Relaxed structures from a DFT study of these cases:
- rutile TiO2 with 2 Te for Ti in 8 formula units; one quasi-random cell, stress-free
- anatase TiO2 with 2 Te for Ti in 8 formula units; one quasi-random cell, stress-free
- α-PbO2-type TiO2 with 2 Te for Ti in 8 formula units; one quasi-random cell, stress-free
- brookite TiO2 with 2 Te for Ti in 8 formula units; one quasi-random cell, stress-free

They can include metastable forms, forms that only their symmetry keeps from distorting, and reference structures, such as a clean host or a free molecule. Many lattices were held, and may come from another functional. Learned potentials proposed many of the starting structures, and made any amorphous part.

A crystal, started in the rutile structure (Ti3TeO8), relaxed in PBEsol with the lattice free:
{"group": "Cm", "cell": {"a": 13.96, "b": 6.616, "c": 6.632, "beta": 118.23}, "sites": [["O", "2a", 0.002, 0, 0.694], ["O", "2a", 0.0022, 0, 0.3099], ["O", "2a", 0.246, 0, 0.9461], ["O", "2a", 0.2477, 0, 0.5508], ["O", "2a", 0.2557, 0.5, 0.0641], ["O", "2a", 0.2736, 0.5, 0.4864], ["O", "2a", 0.4783, 0, 0.1778], ["O", "2a", 0.4895, 0, 0.818], ["O", "4b", 0.1181, 0.1846, 0.1164], ["O", "4b", 0.1416, 0.2958, 0.6374], ["O", "4b", 0.3619, 0.1971, 0.3634], ["O", "4b", 0.3776, 0.3034, 0.8847], ["Te", "2a", 0.1175, 0.5, 0.1295], ["Te", "2a", 0.4858, 0, 0.4854], ["Ti", "2a", 0.1154, 0, 0.6088], ["Ti", "2a", 0.2348, 0, 0.2281], ["Ti", "2a", 0.247, 0.5, 0.755], ["Ti", "2a", 0.3548, 0, 0.8554], ["Ti", "2a", 0.3713, 0.5, 0.3787], ["Ti", "2a", 0.4851, 0.5, 0.9841]]}

A crystal, started in the rutile structure (Ti3TeO8), relaxed in r2SCAN+rVV10 with the lattice free:
{"group": "Cm", "cell": {"a": 14.006, "b": 6.601, "c": 6.628, "beta": 118.07}, "sites": [["O", "2a", 0.0014, 0, 0.6911], ["O", "2a", 0.0028, 0, 0.3086], ["O", "2a", 0.2452, 0, 0.9429], ["O", "2a", 0.2467, 0.5, 0.0617], ["O", "2a", 0.2487, 0, 0.5501], ["O", "2a", 0.279, 0.5, 0.4971], ["O", "2a", 0.4717, 0, 0.1784], ["O", "2a", 0.4939, 0, 0.8314], ["O", "4b", 0.1182, 0.1857, 0.1115], ["O", "4b", 0.1426, 0.2949, 0.6333], ["O", "4b", 0.3616, 0.1973, 0.3621], ["O", "4b", 0.3772, 0.3038, 0.8883], ["Te", "2a", 0.1204, 0.5, 0.1329], ["Te", "2a", 0.4816, 0, 0.4755], ["Ti", "2a", 0.1194, 0, 0.6061], ["Ti", "2a", 0.2327, 0, 0.2192], ["Ti", "2a", 0.2452, 0.5, 0.755], ["Ti", "2a", 0.3582, 0, 0.8576], ["Ti", "2a", 0.3747, 0.5, 0.391], ["Ti", "2a", 0.4844, 0.5, 0.9867]]}

A crystal, started in the rutile structure (Ti3TeO8), relaxed in LDA with the lattice free:
{"group": "Cm", "cell": {"a": 13.846, "b": 6.556, "c": 6.567, "beta": 118.23}, "sites": [["O", "2a", 0.0014, 0, 0.3089], ["O", "2a", 0.0015, 0, 0.6941], ["O", "2a", 0.2447, 0, 0.9439], ["O", "2a", 0.2465, 0, 0.549], ["O", "2a", 0.2546, 0.5, 0.0631], ["O", "2a", 0.2727, 0.5, 0.4851], ["O", "2a", 0.4771, 0, 0.1768], ["O", "2a", 0.4893, 0, 0.8173], ["O", "4b", 0.1178, 0.1846, 0.1159], ["O", "4b", 0.1405, 0.2965, 0.6355], ["O", "4b", 0.3613, 0.1979, 0.3629], ["O", "4b", 0.3769, 0.3032, 0.8839], ["Te", "2a", 0.1194, 0.5, 0.1329], ["Te", "2a", 0.4874, 0, 0.4888], ["Ti", "2a", 0.1173, 0, 0.6111], ["Ti", "2a", 0.2362, 0, 0.231], ["Ti", "2a", 0.2485, 0.5, 0.7554], ["Ti", "2a", 0.3564, 0, 0.8578], ["Ti", "2a", 0.3731, 0.5, 0.3789], ["Ti", "2a", 0.4866, 0.5, 0.9854]]}

A crystal, started in the columbite structure (Ti3TeO8), loosely relaxed in PBEsol with the lattice free:
{"group": "Pc", "cell": {"a": 7.227, "b": 5.047, "c": 7.608, "beta": 98.61}, "sites": [["O", "2a", 0.0654, 0.38, 0.6861], ["O", "2a", 0.175, 0.1436, 0.0493], ["O", "2a", 0.3258, 0.3535, 0.4482], ["O", "2a", 0.4355, 0.1689, 0.8101], ["O", "2a", 0.5544, 0.285, 0.146], ["O", "2a", 0.6469, 0.2072, 0.5299], ["O", "2a", 0.8227, 0.2999, 0.9296], ["O", "2a", 0.9503, 0.2158, 0.3755], ["Te", "2a", 0.9074, 0.0325, 0.588], ["Ti", "2a", 0.0936, 0.4745, 0.9198], ["Ti", "2a", 0.4091, 0.0389, 0.5854], ["Ti", "2a", 0.5782, 0.4471, 0.9416]]}

A crystal, started in the columbite structure (Ti3TeO8), relaxed in PBEsol with the lattice free:
{"group": "Pc", "cell": {"a": 7.26, "b": 4.973, "c": 7.457, "beta": 99.1}, "sites": [["O", "2a", 0.0651, 0.3785, 0.6872], ["O", "2a", 0.1744, 0.1499, 0.0542], ["O", "2a", 0.3276, 0.3404, 0.4474], ["O", "2a", 0.4361, 0.1713, 0.8203], ["O", "2a", 0.5528, 0.3112, 0.1694], ["O", "2a", 0.6446, 0.1973, 0.5408], ["O", "2a", 0.8125, 0.3083, 0.9257], ["O", "2a", 0.9442, 0.2129, 0.3745], ["Te", "2a", 0.9039, 0.0246, 0.5918], ["Ti", "2a", 0.1023, 0.486, 0.9268], ["Ti", "2a", 0.4139, 0.0141, 0.5929], ["Ti", "2a", 0.5806, 0.493, 0.8877]]}

A crystal, started in the columbite structure (Ti3TeO8), loosely relaxed in r2SCAN+rVV10 with the lattice free:
{"group": "Pc", "cell": {"a": 7.252, "b": 4.973, "c": 7.498, "beta": 99.41}, "sites": [["O", "2a", 0.0662, 0.3837, 0.689], ["O", "2a", 0.1765, 0.1482, 0.0522], ["O", "2a", 0.3288, 0.3402, 0.4471], ["O", "2a", 0.4368, 0.1725, 0.8195], ["O", "2a", 0.5541, 0.3118, 0.1707], ["O", "2a", 0.6469, 0.1962, 0.5417], ["O", "2a", 0.8129, 0.3022, 0.9262], ["O", "2a", 0.9412, 0.2162, 0.3795], ["Te", "2a", 0.9011, 0.0255, 0.5889], ["Ti", "2a", 0.1012, 0.4841, 0.9259], ["Ti", "2a", 0.4127, 0.0155, 0.5923], ["Ti", "2a", 0.5795, 0.4945, 0.8857]]}

A crystal, started in the columbite structure (Ti3TeO8), loosely relaxed in LDA with the lattice free:
{"group": "Pc", "cell": {"a": 7.212, "b": 4.941, "c": 7.323, "beta": 98.5}, "sites": [["O", "2a", 0.0666, 0.377, 0.6864], ["O", "2a", 0.1721, 0.1481, 0.0559], ["O", "2a", 0.3282, 0.3406, 0.4464], ["O", "2a", 0.4357, 0.1676, 0.8223], ["O", "2a", 0.5528, 0.3126, 0.1662], ["O", "2a", 0.6433, 0.1997, 0.5403], ["O", "2a", 0.814, 0.3067, 0.9251], ["O", "2a", 0.9451, 0.2146, 0.3733], ["Te", "2a", 0.9029, 0.0256, 0.5951], ["Ti", "2a", 0.1033, 0.4864, 0.9295], ["Ti", "2a", 0.413, 0.0115, 0.5889], ["Ti", "2a", 0.581, 0.4887, 0.8892]]}

A crystal, started in the brookite structure (Ti3TeO8), relaxed in PBEsol with the lattice free:
{"group": "Pc", "cell": {"a": 5.506, "b": 5.371, "c": 9.535, "beta": 90.15}, "sites": [["O", "2a", 0.1389, 0.4168, 0.4827], ["O", "2a", 0.1389, 0.2818, 0.7548], ["O", "2a", 0.3466, 0.0986, 0.989], ["O", "2a", 0.4004, 0.2794, 0.2749], ["O", "2a", 0.6237, 0.2097, 0.7416], ["O", "2a", 0.6463, 0.4322, 0.0133], ["O", "2a", 0.8307, 0.071, 0.5288], ["O", "2a", 0.8651, 0.3076, 0.2259], ["Te", "2a", 0.0976, 0.1214, 0.3682], ["Ti", "2a", 0.4218, 0.3852, 0.8634], ["Ti", "2a", 0.6031, 0.1313, 0.1207], ["Ti", "2a", 0.8972, 0.377, 0.6374]]}

A crystal, started in the brookite structure (Ti3TeO8), loosely relaxed in r2SCAN+rVV10 with the lattice free:
{"group": "Pc", "cell": {"a": 5.493, "b": 5.389, "c": 9.522, "beta": 90.29}, "sites": [["O", "2a", 0.1375, 0.4148, 0.4802], ["O", "2a", 0.1449, 0.2876, 0.7511], ["O", "2a", 0.3462, 0.0996, 0.9895], ["O", "2a", 0.3988, 0.2769, 0.2755], ["O", "2a", 0.6274, 0.2089, 0.7435], ["O", "2a", 0.6477, 0.4319, 0.0147], ["O", "2a", 0.8305, 0.0714, 0.5292], ["O", "2a", 0.8645, 0.3097, 0.2292], ["Te", "2a", 0.0948, 0.1256, 0.3664], ["Ti", "2a", 0.4208, 0.3843, 0.8633], ["Ti", "2a", 0.6015, 0.1302, 0.1209], ["Ti", "2a", 0.8956, 0.3762, 0.6372]]}

A crystal, started in the brookite structure (Ti3TeO8), loosely relaxed in LDA with the lattice free:
{"group": "Pc", "cell": {"a": 5.459, "b": 5.305, "c": 9.454, "beta": 90.16}, "sites": [["O", "2a", 0.1407, 0.4179, 0.4818], ["O", "2a", 0.1409, 0.2818, 0.7539], ["O", "2a", 0.3454, 0.0993, 0.9901], ["O", "2a", 0.4009, 0.2779, 0.2746], ["O", "2a", 0.625, 0.2068, 0.7413], ["O", "2a", 0.6484, 0.4328, 0.013], ["O", "2a", 0.8311, 0.0715, 0.5274], ["O", "2a", 0.8633, 0.3063, 0.2266], ["Te", "2a", 0.0946, 0.1165, 0.368], ["Ti", "2a", 0.4221, 0.389, 0.8649], ["Ti", "2a", 0.6005, 0.1266, 0.1231], ["Ti", "2a", 0.8974, 0.3789, 0.6359]]}
